Relaxed structures from a DFT study of an O vacancy holding one H in amorphous In-Ga-Zn oxide (In:Ga:Zn = 2:1:3)

They can include metastable forms and reference structures, such as a clean host or a free molecule. Learned potentials proposed many of the starting structures, and made any amorphous part.

A periodic cell (Ga12HIn24O89Zn36, charge +1), relaxed in HSE06:
162
Lattice="12.5601 0 0 0 12.5601 0 0 0 12.5601" pbc="T T T"
Zn 11.626 5.476 0.034
O 3.088 0.505 0.05
O 0.063 1.33 0.135
In 9.107 2.753 0.222
O 0.892 10.97 0.278
O 5.435 2.148 0.366
Zn 2.887 8.242 0.359
In 9.169 9.757 0.43
Ga 6.209 0.53 0.707
In 3.414 2.427 1.004
O 10.247 11.612 1.045
O 7.858 1.085 1.187
O 6.757 6.393 1.231
Zn 12.351 7.939 1.196
O 7.12 9.886 1.161
In 3.095 11.239 1.295
O 10.448 1.614 1.354
O 1.389 3.252 1.446
O 3.645 4.972 1.477
O 11.943 6.113 1.739
O 1.716 7.558 1.734
H 6.722 3.66 1.77
In 1.583 5.406 1.837
Zn 12.162 11.152 1.781
O 5.3 11.912 1.799
O 9.127 4.114 1.863
Ga 9.181 0.289 2.178
O 9.378 8.804 2.238
In 12.443 2.043 2.288
Ga 7.577 5.071 2.347
Zn 7.563 8.02 2.319
Zn 4.946 5.944 2.439
O 12.277 9.325 2.558
O 3.432 9.608 2.717
Ga 6.493 10.785 2.793
O 2.57 12.493 2.814
O 4.271 2.283 2.935
O 12.295 0.083 2.967
Zn 10.584 5.628 3.024
Zn 6.013 3.1 3.207
O 8.623 6.358 3.203
O 8.078 11.647 3.293
Zn 4.315 0.355 3.41
O 11.535 3.72 3.377
Ga 10.703 8.851 3.471
In 1.627 9.064 3.526
Zn 9.694 3.076 3.591
O 6.18 5.025 3.748
O 6.538 9.14 3.711
O 9.511 1.143 3.829
O 1.777 4.87 3.913
Zn 2.93 3.228 3.983
O 4.267 6.878 4.044
Zn 4.615 8.846 4.075
O 1.276 2.125 4.181
O 10.918 7.229 4.322
Zn 10.87 12.363 4.264
O 5.572 11.901 4.393
In 1.339 0.01 4.546
O 10.572 10.402 4.478
O 7.015 2.455 4.735
Zn 2.569 6.309 4.845
Zn 8.688 10.291 4.753
O 1.085 10.554 4.793
In 7.364 0.377 5.048
In 0.249 3.719 5.075
O 9.321 4.369 5.204
In 8.654 6.491 5.239
O 1.614 7.89 5.305
O 4.061 3.642 5.568
In 5.229 5.649 5.56
Zn 12.29 7.389 5.691
O 8.706 8.565 5.74
O 11.946 12.435 5.857
O 2.886 0.258 6.007
O 4.65 9.226 6.035
Zn 12.113 10.466 5.957
Zn 8.399 2.893 6.143
O 7.569 11.07 6.144
Zn 5.666 2.802 6.234
Zn 4.737 11.922 6.174
O 12.402 5.524 6.254
O 6.802 6.758 6.331
O 11.472 2.804 6.449
In 6.713 8.987 6.367
O 8.796 1.016 6.538
Zn 2.982 2.181 6.602
O 5.881 1.002 6.69
Zn 10.69 1.049 6.673
O 3.38 6.271 6.806
O 11.648 8.814 6.905
O 1.465 3.393 6.974
In 10.57 4.585 7.052
In 3 8.489 7.147
O 9.398 6.297 7.278
Zn 9.84 8.265 7.332
O 5.879 4.481 7.484
In 1.405 5.373 7.693
Zn 8.276 11.963 7.71
O 1.786 10.07 7.765
O 8.681 3.636 7.993
O 4.62 11.605 8.137
In 2.461 12.079 8.099
Zn 4.243 4.978 8.241
In 0.149 2.409 8.342
In 7.648 5.522 8.305
O 0.496 0.269 8.376
O 3.292 1.544 8.373
Zn 0.324 8.97 8.424
O 7.086 9.464 8.356
O 10.116 11.411 8.43
Zn 5.479 0.863 8.565
O 1.229 7.21 8.637
O 10.74 1.543 8.785
O 11.765 4.368 8.83
Zn 5.351 10.076 8.958
O 3.857 8.724 9.107
O 7.54 0.463 9.175
Ga 11.475 12.445 9.19
O 2.723 4.797 9.296
O 9.413 8.462 9.258
In 8.82 2.096 9.472
O 6.657 6.825 9.682
Ga 10.07 10.13 9.705
Zn 3.063 2.76 9.842
Ga 7.584 8.551 9.945
O 11.849 9.681 9.88
O 5.08 1.889 10.191
O 1.084 2.142 10.235
Ga 10.688 4.884 10.221
O 8.932 5.44 10.207
Zn 4.871 7.574 10.307
O 2.732 11.744 10.263
Zn 2.927 9.803 10.505
In 1.507 6.676 10.62
O 5.999 9.197 10.725
O 11.602 6.409 10.838
Zn 7.94 12.246 10.926
Zn 10.216 7.66 10.968
O 8.887 10.546 11.046
O 11.822 12.019 10.971
Zn 4.319 0.248 11.056
O 7.824 3.042 11.149
O 9.473 1.015 11.346
O 1.453 8.69 11.332
In 1.294 0.189 11.432
Ga 5.991 2.967 11.358
O 5.707 4.777 11.411
O 3.503 6.906 11.509
In 7.362 6.029 11.637
Ga 0.001 9.856 11.583
O 3.026 3.346 11.73
O 8.407 7.887 11.688
O 6.111 12.082 11.701
O 10.985 3.82 11.765
In 0.789 3.267 11.914
Zn 3.884 5.086 12.08
O 1.076 5.347 12.183
Ga 10.925 0.461 12.373
O 11.194 8.882 12.425
O 3.805 9.894 12.407
Zn 5.786 10.14 12.362
